Relaxed point defects in CaIn2O4 (Pnma)

Each is one defect in a periodic cell, named by the atoms that it adds and removes. Nearby atoms may have rearranged, and its site needn't be the most stable one. Unless it was free, the lattice is the bulk crystal's, which may come from another functional.

One O vacancy (Ca12In24O47, charge +2), relaxed in r2SCAN:
83
Lattice="0 -9.6586 0 -9.6606 0 0 0 0 -11.3212" pbc="T T T"
O -3.62 -8.854 -11.188
O -3.602 -5.594 -10.99
O -3.601 -2.456 -10.988
O -0.884 -8.854 -10.459
O -0.853 -5.639 -10.471
O -0.853 -2.412 -10.471
In -5.641 -8.853 -10.156
In -5.636 -5.619 -10.109
In -5.635 -2.428 -10.109
In -9.008 -7.245 -10.041
In -8.981 -4.024 -10.035
In -9.007 -0.804 -10.041
Ca -2.438 -4.026 -9.575
Ca -2.45 -7.23 -9.537
Ca -2.45 -0.82 -9.537
O -7.656 -8.854 -9.351
O -7.652 -5.652 -9.333
O -7.652 -2.397 -9.333
O -4.988 -7.251 -8.935
O -4.987 -0.795 -8.934
O -5.118 -4.024 -8.82
O -0.226 -7.24 -8.111
O -0.215 -4.025 -8.11
O -0.225 -0.809 -8.11
O -2.82 -8.854 -7.644
O -2.823 -5.637 -7.644
O -2.822 -2.411 -7.643
Ca -7.321 -7.234 -7.417
Ca -7.284 -4.025 -7.376
Ca -7.321 -0.815 -7.417
In -4.153 -7.244 -6.951
In -4.152 -0.805 -6.95
In -0.778 -8.853 -6.868
In -4.148 -4.023 -6.93
In -0.789 -5.627 -6.844
In -0.788 -2.423 -6.845
O -5.692 -8.853 -6.641
O -5.655 -5.669 -6.497
O -5.655 -2.377 -6.497
O -8.403 -8.853 -5.922
O -8.421 -5.639 -5.935
O -8.421 -2.409 -5.935
O -1.22 -7.24 -5.369
O -1.219 -0.809 -5.369
O -1.21 -4.024 -5.343
O -4.053 -7.345 -4.751
O -3.997 -4.023 -4.798
O -4.053 -0.701 -4.75
In -5.652 -8.853 -4.564
In -8.858 -7.238 -4.455
In -8.857 -0.81 -4.455
In -5.512 -5.634 -4.371
In -8.851 -4.024 -4.447
In -5.513 -2.413 -4.372
Ca -2.26 -8.855 -4.042
Ca -2.376 -5.631 -3.942
Ca -2.374 -2.418 -3.944
O -6.795 -7.297 -3.604
O -6.815 -4.024 -3.628
O -6.794 -0.75 -3.604
O -9.449 -8.853 -3.193
O -9.392 -5.643 -3.177
O -9.393 -2.404 -3.178
O -4.544 -5.662 -2.47
O -4.551 -2.387 -2.467
O -2.06 -7.27 -2.049
O -2.003 -4.023 -2.018
O -2.061 -0.777 -2.048
Ca -7.362 -8.853 -1.709
Ca -7.22 -5.628 -1.716
Ca -7.214 -2.419 -1.715
In -0.743 -8.853 -1.267
In -0.677 -5.624 -1.277
In -0.675 -2.424 -1.277
In -4.024 -4.024 -1.202
In -3.965 -7.131 -1.098
In -3.964 -0.92 -1.097
O -8.856 -7.251 -0.847
O -8.818 -4.024 -0.838
O -8.856 -0.796 -0.847
O -6.003 -7.282 -0.395
O -6.003 -0.77 -0.392
O -6.035 -4.025 -0.308

One O vacancy (Ca12In24O47, charge +1, atomic moments summing to 0.6 μB), relaxed in r2SCAN:
83
Lattice="0 -9.6586 0 -9.6606 0 0 0 0 -11.3212" pbc="T T T"
O -3.616 -8.854 -11.074
O -3.617 -5.64 -11.045
O -3.617 -2.408 -11.044
O -0.867 -8.854 -10.456
O -0.857 -5.633 -10.469
O -0.856 -2.417 -10.468
In -5.645 -8.853 -10.135
In -5.632 -5.632 -10.131
In -5.633 -2.416 -10.131
In -9.003 -7.243 -10.035
In -8.983 -4.024 -10.037
In -9.003 -0.806 -10.035
Ca -2.481 -7.236 -9.579
Ca -2.458 -4.025 -9.605
Ca -2.481 -0.814 -9.579
O -7.66 -8.854 -9.32
O -7.652 -5.644 -9.325
O -7.652 -2.405 -9.325
O -5.021 -7.246 -8.898
O -5.092 -4.024 -8.851
O -5.022 -0.801 -8.897
O -0.225 -7.238 -8.11
O -0.219 -4.025 -8.111
O -0.225 -0.811 -8.11
O -2.825 -5.636 -7.659
O -2.825 -2.412 -7.658
O -2.823 -8.854 -7.65
Ca -7.308 -7.241 -7.392
Ca -7.282 -4.025 -7.389
Ca -7.309 -0.807 -7.392
In -0.787 -8.854 -6.873
In -4.153 -7.248 -6.94
In -0.795 -5.629 -6.851
In -4.146 -4.023 -6.942
In -0.795 -2.42 -6.851
In -4.154 -0.801 -6.939
O -5.678 -8.853 -6.537
O -5.657 -5.655 -6.502
O -5.658 -2.393 -6.502
O -8.427 -8.853 -5.942
O -8.424 -5.637 -5.945
O -8.424 -2.412 -5.945
O -1.21 -7.24 -5.364
O -1.21 -0.809 -5.364
O -1.209 -4.024 -5.348
O -4.001 -7.3 -4.767
O -3.988 -4.023 -4.811
O -4.002 -0.748 -4.765
In -8.845 -7.241 -4.459
In -8.85 -4.024 -4.453
In -8.844 -0.807 -4.459
In -5.53 -8.853 -4.42
In -5.508 -5.629 -4.377
In -5.509 -2.418 -4.378
Ca -2.254 -8.854 -4.005
Ca -2.374 -5.633 -3.935
Ca -2.373 -2.415 -3.935
O -6.8 -7.273 -3.617
O -6.821 -4.024 -3.638
O -6.799 -0.773 -3.616
O -9.429 -8.853 -3.192
O -9.388 -5.641 -3.181
O -9.386 -2.406 -3.181
O -4.556 -5.651 -2.478
O -4.565 -2.398 -2.475
O -2.027 -7.26 -2.038
O -2 -4.023 -2.021
O -2.027 -0.79 -2.037
Ca -7.328 -8.854 -1.705
Ca -7.22 -5.631 -1.722
Ca -7.216 -2.417 -1.722
In -0.727 -8.854 -1.263
In -0.686 -5.629 -1.277
In -0.684 -2.418 -1.277
In -4.027 -7.245 -1.2
In -4.029 -4.025 -1.208
In -4.028 -0.804 -1.199
O -8.85 -7.248 -0.841
O -8.823 -4.024 -0.84
O -8.85 -0.799 -0.841
O -6.045 -7.271 -0.349
O -6.046 -4.025 -0.312
O -6.045 -0.778 -0.348

One Ca vacancy (Ca11In24O48, charge -2), loosely relaxed in r2SCAN:
83
Lattice="0 -9.6586 0 -9.6606 0 0 0 0 -11.3212" pbc="T T T"
O -3.628 -8.855 -11
O -3.619 -5.63 -11.008
O -3.62 -2.42 -11.008
O -0.855 -8.856 -10.539
O -0.843 -5.616 -10.453
O -0.843 -2.436 -10.453
In -5.652 -8.854 -10.137
In -9.006 -7.261 -10.051
In -5.643 -5.636 -10.126
In -5.644 -2.415 -10.126
In -9.005 -0.792 -10.052
In -8.979 -4.025 -10.032
Ca -2.451 -7.25 -9.61
Ca -2.472 -4.026 -9.602
Ca -2.451 -0.8 -9.61
O -7.667 -8.855 -9.309
O -7.671 -5.64 -9.304
O -7.671 -2.411 -9.303
O -5.092 -7.25 -8.861
O -5.079 -4.025 -8.872
O -5.093 -0.8 -8.861
O -0.278 -7.275 -8.14
O -0.235 -4.027 -8.12
O -0.277 -0.776 -8.14
O -2.848 -8.855 -7.696
O -2.834 -5.63 -7.705
O -2.833 -2.42 -7.705
Ca -7.305 -7.251 -7.375
Ca -7.283 -4.026 -7.385
Ca -7.304 -0.799 -7.375
In -4.163 -7.244 -6.951
In -4.163 -0.807 -6.951
In -0.795 -5.636 -6.869
In -4.147 -4.025 -6.943
In -0.794 -2.415 -6.872
In -0.876 -8.853 -6.765
O -5.688 -5.614 -6.557
O -5.687 -2.437 -6.556
O -5.669 -8.855 -6.495
O -8.46 -8.854 -5.988
O -8.411 -5.622 -5.973
O -8.411 -2.429 -5.974
O -1.152 -7.167 -5.409
O -1.217 -4.024 -5.37
O -1.148 -0.882 -5.41
O -4.036 -7.161 -4.856
O -4.033 -0.891 -4.855
O -4 -4.025 -4.822
In -8.846 -7.255 -4.468
In -8.88 -4.025 -4.471
In -8.842 -0.794 -4.469
In -5.518 -5.627 -4.406
In -5.516 -2.426 -4.407
In -5.316 -8.855 -4.344
Ca -2.375 -5.811 -3.932
Ca -2.365 -2.233 -3.936
O -6.8 -7.231 -3.695
O -6.838 -4.027 -3.658
O -6.798 -0.82 -3.699
O -9.362 -5.639 -3.179
O -9.362 -2.41 -3.181
O -9.177 -8.854 -3.13
O -4.584 -5.64 -2.459
O -4.607 -2.414 -2.449
O -4.824 -8.856 -2.311
O -1.983 -4.025 -1.985
O -1.997 -7.182 -1.887
O -1.998 -0.873 -1.891
Ca -7.191 -8.856 -1.77
Ca -7.187 -2.404 -1.751
Ca -7.195 -5.649 -1.748
In -0.725 -8.856 -1.408
In -0.66 -5.627 -1.268
In -0.657 -2.426 -1.268
In -4.025 -7.252 -1.202
In -4.013 -4.027 -1.211
In -4.025 -0.801 -1.202
O -8.811 -7.226 -0.841
O -8.799 -4.026 -0.835
O -8.812 -0.824 -0.842
O -6.057 -7.22 -0.278
O -6.048 -4.028 -0.307
O -6.059 -0.831 -0.275

One In vacancy (Ca12In23O48, charge -3), loosely relaxed in r2SCAN:
83
Lattice="0 -9.6586 0 -9.6606 0 0 0 0 -11.3212" pbc="T T T"
O -3.596 -8.853 -10.967
O -3.592 -5.621 -10.999
O -3.592 -2.427 -10.999
O -0.828 -8.855 -10.517
O -0.855 -5.62 -10.453
O -0.856 -2.43 -10.454
In -5.651 -8.854 -10.138
In -5.627 -5.636 -10.12
In -5.628 -2.413 -10.12
In -8.993 -7.251 -10.043
In -8.996 -4.024 -10.033
In -8.994 -0.799 -10.044
Ca -2.479 -7.248 -9.555
Ca -2.471 -4.025 -9.567
Ca -2.479 -0.8 -9.555
O -7.665 -8.854 -9.301
O -7.664 -5.635 -9.309
O -7.665 -2.413 -9.309
O -5.01 -7.23 -8.908
O -5.081 -4.024 -8.852
O -5.011 -0.818 -8.908
O -0.298 -7.254 -8.147
O -0.27 -4.025 -8.128
O -0.298 -0.795 -8.148
O -2.821 -8.854 -7.662
O -2.848 -5.627 -7.683
O -2.847 -2.421 -7.684
Ca -7.285 -4.025 -7.372
Ca -7.266 -7.277 -7.335
Ca -7.266 -0.772 -7.335
In -4.216 -7.279 -6.907
In -0.826 -5.645 -6.857
In -4.164 -4.024 -6.9
In -0.825 -2.404 -6.857
In -4.216 -0.77 -6.908
In -0.819 -8.854 -6.814
O -5.685 -8.854 -6.719
O -5.708 -5.619 -6.528
O -5.707 -2.429 -6.528
O -8.456 -8.853 -5.985
O -8.459 -5.621 -5.992
O -8.459 -2.428 -5.993
O -1.174 -7.247 -5.36
O -1.227 -4.025 -5.396
O -1.174 -0.802 -5.36
O -3.864 -7.035 -4.873
O -3.866 -1.017 -4.874
O -4.014 -4.026 -4.784
In -8.841 -7.23 -4.452
In -8.833 -4.024 -4.464
In -8.841 -0.819 -4.453
In -5.491 -5.717 -4.358
In -5.493 -2.335 -4.358
Ca -2.861 -8.855 -3.977
Ca -2.323 -5.63 -3.943
Ca -2.322 -2.419 -3.943
O -6.83 -4.026 -3.644
O -6.945 -7.009 -3.549
O -6.945 -1.042 -3.549
O -9.199 -8.854 -3.16
O -9.563 -5.602 -3.249
O -9.563 -2.446 -3.249
O -4.544 -8.855 -2.404
O -4.563 -5.638 -2.414
O -4.563 -2.413 -2.414
Ca -6.867 -8.855 -2.176
O -1.977 -7.259 -1.991
O -2.004 -4.025 -1.956
O -1.977 -0.79 -1.991
Ca -7.192 -5.644 -1.708
Ca -7.192 -2.406 -1.709
In -0.582 -8.854 -1.351
In -0.685 -5.637 -1.272
In -0.685 -2.412 -1.272
In -3.994 -7.253 -1.172
In -4.021 -4.025 -1.186
In -3.994 -0.796 -1.171
O -8.827 -7.176 -0.833
O -8.822 -4.024 -0.842
O -8.827 -0.872 -0.834
O -6.032 -7.234 -0.291
O -6.047 -4.025 -0.272
O -6.032 -0.817 -0.291

One In vacancy (Ca12In23O48, charge -2, atomic moments summing to 0.8 μB), loosely relaxed in r2SCAN:
83
Lattice="0 -9.6586 0 -9.6606 0 0 0 0 -11.3212" pbc="T T T"
O -3.605 -5.635 -10.973
O -3.606 -2.413 -10.973
O -3.612 -8.852 -10.947
O -0.832 -8.855 -10.516
O -0.85 -5.626 -10.457
O -0.851 -2.424 -10.457
In -5.673 -8.854 -10.162
In -8.992 -7.251 -10.061
In -5.631 -5.637 -10.108
In -5.631 -2.411 -10.107
In -8.993 -0.799 -10.061
In -8.994 -4.024 -10.038
Ca -2.455 -7.249 -9.578
Ca -2.46 -4.025 -9.577
Ca -2.457 -0.798 -9.578
O -7.673 -8.854 -9.304
O -7.666 -5.636 -9.308
O -7.665 -2.413 -9.307
O -5.079 -7.265 -8.842
O -5.095 -4.025 -8.836
O -5.075 -0.782 -8.843
O -0.272 -7.257 -8.14
O -0.257 -4.025 -8.128
O -0.272 -0.792 -8.139
O -2.831 -5.612 -7.704
O -2.831 -2.436 -7.704
O -2.843 -8.853 -7.646
Ca -7.333 -7.217 -7.386
Ca -7.288 -4.025 -7.368
Ca -7.333 -0.833 -7.385
In -4.145 -7.205 -6.913
In -0.816 -5.64 -6.854
In -4.166 -4.023 -6.899
In -0.818 -2.41 -6.856
In -4.144 -0.843 -6.911
O -5.695 -8.854 -6.771
In -0.807 -8.854 -6.816
O -5.702 -5.635 -6.524
O -5.702 -2.413 -6.524
O -8.395 -8.855 -5.991
O -8.455 -5.619 -5.988
O -8.456 -2.431 -5.988
O -1.173 -7.256 -5.372
O -1.231 -4.024 -5.399
O -1.173 -0.793 -5.373
O -3.882 -7.065 -4.878
O -3.885 -0.985 -4.875
O -4.014 -4.026 -4.791
In -8.839 -4.025 -4.457
In -8.839 -7.224 -4.448
In -8.837 -0.824 -4.448
In -5.495 -5.711 -4.349
In -5.495 -2.342 -4.35
Ca -2.831 -8.855 -3.959
Ca -2.33 -5.631 -3.932
Ca -2.328 -2.416 -3.933
O -6.94 -7.014 -3.552
O -6.832 -4.025 -3.644
O -6.939 -1.038 -3.552
O -9.575 -5.603 -3.254
O -9.575 -2.445 -3.256
O -9.209 -8.854 -3.174
O -4.549 -8.855 -2.4
O -4.546 -5.635 -2.417
O -4.548 -2.416 -2.416
Ca -6.881 -8.855 -2.171
O -1.979 -7.26 -1.986
O -1.979 -0.79 -1.987
O -2.008 -4.024 -1.942
Ca -7.188 -5.642 -1.707
Ca -7.186 -2.407 -1.708
In -0.583 -8.854 -1.358
In -0.682 -5.636 -1.276
In -0.68 -2.413 -1.276
In -3.997 -7.255 -1.173
In -4.022 -4.026 -1.175
In -3.997 -0.795 -1.173
O -8.821 -7.185 -0.846
O -8.818 -4.024 -0.845
O -8.821 -0.864 -0.847
O -6.03 -7.223 -0.275
O -6.041 -4.026 -0.259
O -6.03 -0.827 -0.275

One interstitial O atom (Ca12In24O49, charge -2), loosely relaxed in r2SCAN:
85
Lattice="0 -9.6586 0 -9.6606 0 0 0 0 -11.3212" pbc="T T T"
O -3.67 -8.699 -10.951
O -3.607 -5.634 -11.008
O -3.67 -2.565 -10.956
O -0.828 -5.633 -10.432
O -0.742 -8.693 -10.325
O -0.748 -2.571 -10.33
In -5.635 -8.855 -10.135
In -5.618 -5.634 -10.121
In -5.635 -2.411 -10.137
In -8.928 -7.228 -10.031
In -8.932 -4.035 -10.032
In -9.049 -0.802 -10.047
Ca -2.423 -7.24 -9.613
Ca -2.429 -4.028 -9.615
Ca -2.511 -0.804 -9.625
O -7.624 -8.876 -9.299
O -7.632 -5.631 -9.303
O -7.625 -2.391 -9.299
O -5.009 -0.804 -8.876
O -5.147 -7.234 -8.817
O -5.137 -4.031 -8.822
O -0.142 -0.805 -8.077
O -0.081 -7.212 -8.022
O -0.082 -4.056 -8.022
O -2.801 -5.634 -7.665
O -2.805 -8.827 -7.648
O -2.804 -2.442 -7.649
Ca -7.292 -7.241 -7.377
Ca -7.295 -4.027 -7.378
Ca -7.327 -0.805 -7.382
In -4.158 -7.239 -6.95
In -4.159 -4.028 -6.95
In -4.157 -0.807 -6.964
In -0.762 -8.842 -6.874
In -0.761 -2.426 -6.875
In -0.77 -5.635 -6.82
O -5.676 -8.85 -6.509
O -5.668 -5.633 -6.499
O -5.679 -2.418 -6.509
O -8.419 -8.857 -5.914
O -8.394 -5.634 -5.891
O -8.419 -2.412 -5.914
O -1.196 -7.236 -5.351
O -1.195 -4.034 -5.351
O -1.189 -0.805 -5.444
O -4.019 -0.806 -4.866
O -3.997 -7.231 -4.825
O -3.998 -4.039 -4.826
In -5.511 -8.86 -4.371
In -8.839 -7.249 -4.429
In -5.501 -5.634 -4.372
In -8.838 -4.02 -4.429
In -5.515 -2.409 -4.371
In -8.89 -0.805 -4.411
Ca -2.391 -8.849 -4.052
Ca -2.396 -2.428 -4.057
Ca -2.351 -5.637 -3.893
O -6.823 -0.803 -3.66
O -6.806 -7.23 -3.631
O -6.806 -4.04 -3.631
O -9.45 -5.634 -3.197
O -9.302 -8.837 -3.124
O -9.295 -2.431 -3.123
O -1.993 -0.814 -2.703
O -4.528 -5.636 -2.474
O -4.601 -8.861 -2.444
O -4.607 -2.409 -2.444
O -2 -7.246 -1.999
O -2.001 -4.022 -2
Ca -7.198 -8.867 -1.706
Ca -7.231 -5.633 -1.709
Ca -7.201 -2.403 -1.706
In -0.752 -8.925 -1.259
In -0.759 -2.335 -1.265
In -4.037 -7.249 -1.19
In -0.678 -5.632 -1.249
In -4.038 -4.021 -1.192
In -3.805 -0.806 -1.244
O -8.825 -7.23 -0.853
O -8.827 -4.034 -0.853
O -8.752 -0.804 -0.82
O -1.88 -0.797 -0.351
O -6.082 -7.211 -0.305
O -6.082 -4.057 -0.304
O -5.943 -0.804 -0.322

One interstitial O atom (Ca12In24O49, charge -1, atomic moments summing to 0.9 μB), loosely relaxed in r2SCAN:
85
Lattice="0 -9.6586 0 -9.6606 0 0 0 0 -11.3212" pbc="T T T"
O -3.67 -8.75 -10.966
O -3.603 -5.634 -11.004
O -3.669 -2.516 -10.97
O -0.771 -8.751 -10.36
O -0.833 -5.634 -10.433
O -0.773 -2.514 -10.364
In -5.642 -8.848 -10.12
In -5.626 -5.635 -10.123
In -5.641 -2.42 -10.121
In -8.951 -7.233 -10.009
In -8.953 -4.031 -10.01
In -9.008 -0.804 -10.026
Ca -2.497 -0.803 -9.685
Ca -2.44 -7.243 -9.599
Ca -2.441 -4.024 -9.6
O -7.634 -8.867 -9.289
O -7.641 -5.632 -9.298
O -7.633 -2.4 -9.29
O -5.011 -0.804 -8.885
O -5.13 -7.232 -8.826
O -5.125 -4.035 -8.828
O -0.155 -0.805 -8.071
O -0.126 -7.223 -8.036
O -0.127 -4.045 -8.037
O -2.806 -8.835 -7.659
O -2.806 -5.634 -7.665
O -2.806 -2.434 -7.66
Ca -7.292 -7.24 -7.371
Ca -7.294 -4.029 -7.37
Ca -7.319 -0.804 -7.367
In -4.149 -0.807 -6.968
In -0.774 -8.85 -6.86
In -4.158 -7.239 -6.949
In -4.159 -4.028 -6.949
In -0.774 -2.419 -6.859
In -0.782 -5.634 -6.821
O -5.673 -8.853 -6.515
O -5.668 -5.634 -6.495
O -5.675 -2.415 -6.516
O -8.422 -8.856 -5.913
O -8.408 -5.634 -5.902
O -8.423 -2.413 -5.914
O -1.197 -0.805 -5.39
O -1.199 -7.238 -5.341
O -1.199 -4.031 -5.34
O -4.009 -0.806 -4.856
O -3.992 -7.236 -4.824
O -3.992 -4.033 -4.824
In -5.514 -8.858 -4.383
In -8.836 -7.244 -4.432
In -5.492 -5.634 -4.368
In -8.835 -4.025 -4.432
In -5.516 -2.411 -4.384
In -8.871 -0.805 -4.417
Ca -2.408 -8.819 -4.03
Ca -2.411 -2.452 -4.034
Ca -2.349 -5.635 -3.897
O -6.802 -7.232 -3.63
O -6.802 -4.038 -3.63
O -6.812 -0.804 -3.648
O -9.431 -5.634 -3.182
O -9.298 -8.838 -3.129
O -9.293 -2.429 -3.129
O -2.001 -0.812 -2.621
O -4.582 -8.853 -2.458
O -4.506 -5.635 -2.475
O -4.587 -2.418 -2.458
O -1.984 -7.253 -1.993
O -1.985 -4.013 -1.994
Ca -7.182 -8.859 -1.714
Ca -7.219 -5.633 -1.706
Ca -7.183 -2.41 -1.714
In -0.663 -8.857 -1.254
In -0.666 -2.403 -1.258
In -4.023 -7.246 -1.185
In -0.673 -5.632 -1.247
In -4.024 -4.024 -1.185
In -3.957 -0.807 -1.218
O -8.81 -7.226 -0.827
O -8.812 -4.038 -0.828
O -8.759 -0.803 -0.816
O -1.897 -0.798 -0.587
O -6.063 -7.221 -0.308
O -6.064 -4.049 -0.306
O -5.993 -0.805 -0.312

One interstitial Ca atom (Ca13In24O48, charge +2), loosely relaxed in r2SCAN:
85
Lattice="0 -9.6586 0 -9.6606 0 0 0 0 -11.3212" pbc="T T T"
O -3.652 -8.944 -11.039
O -3.584 -5.634 -10.999
O -3.652 -2.325 -11.039
O -0.83 -8.792 -10.571
O -0.827 -2.484 -10.575
O -0.833 -5.636 -10.5
In -5.662 -8.852 -10.099
In -5.626 -5.634 -10.099
In -5.661 -2.415 -10.098
In -8.983 -7.225 -10.035
In -8.982 -4.047 -10.036
In -8.968 -0.807 -10.038
Ca -2.448 -7.213 -9.57
Ca -2.447 -4.055 -9.569
O -7.694 -8.86 -9.295
O -7.663 -5.636 -9.284
O -7.693 -2.411 -9.295
Ca -2.715 -0.797 -8.975
O -5.053 -7.259 -8.854
O -5.058 -4.009 -8.852
O -5.08 -0.803 -8.797
O -0.372 -7.26 -8.177
O -0.371 -4.01 -8.176
O -0.428 -0.805 -8.198
O -2.86 -5.633 -7.67
O -2.901 -8.863 -7.484
O -2.9 -2.402 -7.489
Ca -7.286 -7.238 -7.39
Ca -7.286 -4.032 -7.39
Ca -7.309 -0.805 -7.4
In -4.183 -7.218 -6.915
In -0.838 -5.635 -6.879
In -4.183 -4.047 -6.915
In -0.805 -8.841 -6.832
In -0.805 -2.425 -6.834
In -4.296 -0.806 -6.756
O -5.725 -8.843 -6.487
O -5.693 -5.634 -6.493
O -5.725 -2.425 -6.487
O -8.447 -8.855 -6.013
O -8.468 -5.634 -6.027
O -8.448 -2.412 -6.013
O -1.213 -7.241 -5.361
O -1.213 -4.026 -5.362
O -1.203 -0.804 -5.342
O -4.004 -7.247 -4.797
O -4.003 -4.02 -4.797
O -4.044 -0.806 -4.686
In -8.844 -7.209 -4.512
In -8.843 -4.059 -4.513
In -8.817 -0.804 -4.516
In -5.573 -8.811 -4.378
In -5.48 -5.634 -4.352
In -5.573 -2.457 -4.378
Ca -2.418 -8.84 -3.993
Ca -2.417 -2.428 -3.996
Ca -2.342 -5.633 -3.939
O -6.848 -7.202 -3.659
O -6.848 -4.066 -3.659
O -6.811 -0.804 -3.636
O -9.255 -8.84 -3.254
O -9.249 -2.427 -3.255
O -9.483 -5.633 -3.234
O -4.693 -8.768 -2.451
O -4.56 -5.635 -2.43
O -4.699 -2.5 -2.448
O -2.036 -0.807 -2.137
O -1.993 -7.255 -2.027
O -1.994 -4.014 -2.028
Ca -7.178 -8.814 -1.746
Ca -7.14 -5.635 -1.721
Ca -7.174 -2.456 -1.746
In -0.513 -8.702 -1.444
In -0.507 -2.572 -1.447
In -4.345 -0.804 -1.379
In -0.66 -5.635 -1.289
In -4.004 -7.234 -1.165
In -4.005 -4.036 -1.165
O -8.749 -7.197 -0.854
O -8.746 -4.076 -0.855
O -8.933 -0.805 -0.865
O -6.021 -7.249 -0.265
O -6.021 -4.021 -0.264
O -6.175 -0.805 -0.26
Ca -2.029 -0.81 -0.024

One interstitial In atom (Ca12In25O48, charge +3), loosely relaxed in r2SCAN:
85
Lattice="0 -9.6586 0 -9.6606 0 0 0 0 -11.3212" pbc="T T T"
O -3.685 -8.81 -11.075
O -3.683 -2.455 -11.074
O -3.597 -5.634 -11.02
O -1.036 -9.021 -10.539
O -1.034 -2.248 -10.538
O -0.855 -5.634 -10.439
In -5.651 -8.857 -10.12
In -5.64 -5.633 -10.132
In -5.65 -2.41 -10.12
In -8.999 -0.804 -10.069
In -8.995 -7.214 -9.986
In -8.998 -4.048 -9.986
Ca -2.503 -7.226 -9.573
Ca -2.506 -4.046 -9.573
O -7.696 -8.864 -9.348
O -7.658 -5.631 -9.279
O -7.694 -2.401 -9.347
O -5.029 -7.252 -8.896
O -5.022 -4.014 -8.898
O -4.923 -0.804 -8.929
Ca -2.251 -0.806 -8.828
O -0.322 -7.293 -8.135
O -0.321 -3.975 -8.133
O -0.157 -0.805 -8.024
O -2.829 -5.634 -7.691
O -2.83 -8.853 -7.452
Ca -7.288 -7.231 -7.383
Ca -7.291 -4.039 -7.381
O -2.83 -2.413 -7.449
Ca -7.4 -0.805 -7.394
In -4.175 -7.215 -6.959
In -4.176 -4.051 -6.958
In -0.828 -5.634 -6.864
In -4.303 -0.804 -6.872
In -0.752 -8.821 -6.721
In -0.751 -2.447 -6.72
O -5.732 -8.851 -6.572
O -5.733 -2.417 -6.571
O -5.706 -5.633 -6.533
O -8.467 -5.634 -5.992
O -8.391 -8.854 -5.9
O -8.391 -2.414 -5.9
O -1.19 -7.219 -5.305
O -1.19 -4.049 -5.304
O -1.175 -0.804 -5.275
O -4.008 -7.229 -4.865
O -4.008 -4.039 -4.864
O -4.086 -0.804 -4.762
In -5.594 -8.781 -4.472
In -8.832 -7.197 -4.454
In -8.833 -4.07 -4.453
In -5.593 -2.485 -4.471
In -5.487 -5.634 -4.388
In -8.796 -0.804 -4.417
Ca -2.453 -8.825 -3.999
Ca -2.454 -2.439 -3.999
Ca -2.391 -5.632 -3.931
O -6.82 -7.215 -3.645
O -6.82 -4.053 -3.645
O -6.685 -0.803 -3.476
O -9.229 -8.833 -3.178
O -9.229 -2.434 -3.178
O -9.314 -5.634 -3.105
O -4.494 -8.669 -2.621
O -4.493 -2.595 -2.62
O -4.51 -5.633 -2.497
O -1.996 -0.803 -2.088
O -1.968 -7.249 -2.011
O -1.968 -4.017 -2.011
In -4.712 -0.802 -1.84
Ca -7.288 -8.773 -1.712
Ca -7.193 -5.633 -1.728
Ca -7.287 -2.494 -1.711
In -0.577 -8.762 -1.386
In -0.578 -2.503 -1.386
In -4.009 -7.199 -1.197
In -0.697 -5.633 -1.249
In -4.009 -4.067 -1.196
O -8.872 -0.804 -0.866
O -8.834 -7.243 -0.762
O -8.834 -4.021 -0.762
O -6.04 -7.252 -0.316
O -6.04 -4.015 -0.316
O -6.136 -0.805 -0.341
In -2.516 -0.803 -0.092

One interstitial In atom (Ca12In25O48, charge +1), loosely relaxed in r2SCAN:
85
Lattice="0 -9.6586 0 -9.6606 0 0 0 0 -11.3212" pbc="T T T"
O -3.556 -8.829 -11.064
O -3.559 -2.444 -11.061
O -3.627 -5.636 -10.992
O -0.913 -8.807 -10.511
O -0.87 -5.64 -10.486
O -0.914 -2.472 -10.514
In -5.541 -8.801 -10.272
In -5.548 -2.469 -10.264
In -9.225 -0.815 -10.221
In -9.006 -7.209 -10.103
In -5.657 -5.636 -10.122
In -9.006 -4.066 -10.103
O -7.683 -8.881 -9.838
O -7.681 -2.401 -9.778
Ca -2.475 -7.237 -9.618
Ca -2.474 -4.038 -9.615
Ca -2.53 -0.807 -9.578
O -7.666 -5.636 -9.341
O -4.968 -0.805 -8.976
O -5.167 -7.278 -8.848
O -5.161 -3.996 -8.849
In -7.203 -0.777 -8.382
O -0.471 -0.808 -8.263
O -0.1 -7.277 -8.12
O -0.115 -4.001 -8.125
O -2.85 -8.835 -7.682
O -2.808 -5.639 -7.74
O -2.851 -2.437 -7.682
Ca -7.291 -7.26 -7.385
Ca -7.294 -3.99 -7.398
In -4.133 -7.227 -6.951
In -4.133 -4.048 -6.953
In -0.792 -8.867 -6.897
In -0.767 -5.638 -6.908
In -0.794 -2.407 -6.898
In -4.116 -0.807 -6.933
O -5.654 -5.635 -6.526
O -5.603 -8.788 -6.399
O -5.604 -2.484 -6.405
O -8.4 -5.635 -5.976
O -8.538 -8.873 -5.819
O -8.537 -2.403 -5.83
Ca -6.982 -0.81 -5.811
O -1.227 -7.231 -5.438
O -1.228 -4.041 -5.439
O -1.328 -0.807 -5.405
O -3.942 -7.199 -4.806
O -3.941 -4.075 -4.809
O -4.054 -0.809 -4.784
In -8.865 -7.225 -4.479
In -8.864 -4.047 -4.485
In -5.516 -5.638 -4.404
In -5.387 -8.74 -4.245
In -5.384 -2.537 -4.249
In -9.173 -0.805 -4.236
Ca -2.352 -8.813 -3.964
Ca -2.332 -5.635 -3.979
Ca -2.352 -2.458 -3.964
O -6.837 -7.245 -3.631
O -6.836 -4.028 -3.632
O -6.902 -0.807 -3.568
O -9.452 -5.634 -3.25
O -9.592 -8.759 -3.204
O -9.59 -2.515 -3.21
O -4.619 -5.635 -2.488
O -4.49 -8.838 -2.424
O -4.489 -2.439 -2.427
O -1.999 -0.809 -2.065
O -2.022 -7.2 -2.035
O -2.022 -4.074 -2.034
Ca -7.179 -5.637 -1.753
Ca -7.252 -8.859 -1.667
Ca -7.247 -2.418 -1.677
In -0.766 -8.814 -1.29
In -0.667 -5.637 -1.319
In -0.763 -2.463 -1.294
In -4.004 -7.196 -1.217
In -4.005 -4.076 -1.213
In -3.971 -0.81 -1.218
O -8.916 -0.813 -0.984
O -8.843 -7.227 -0.902
O -8.84 -4.044 -0.9
O -6.021 -7.211 -0.358
O -6.025 -4.059 -0.355
O -5.983 -0.812 -0.374
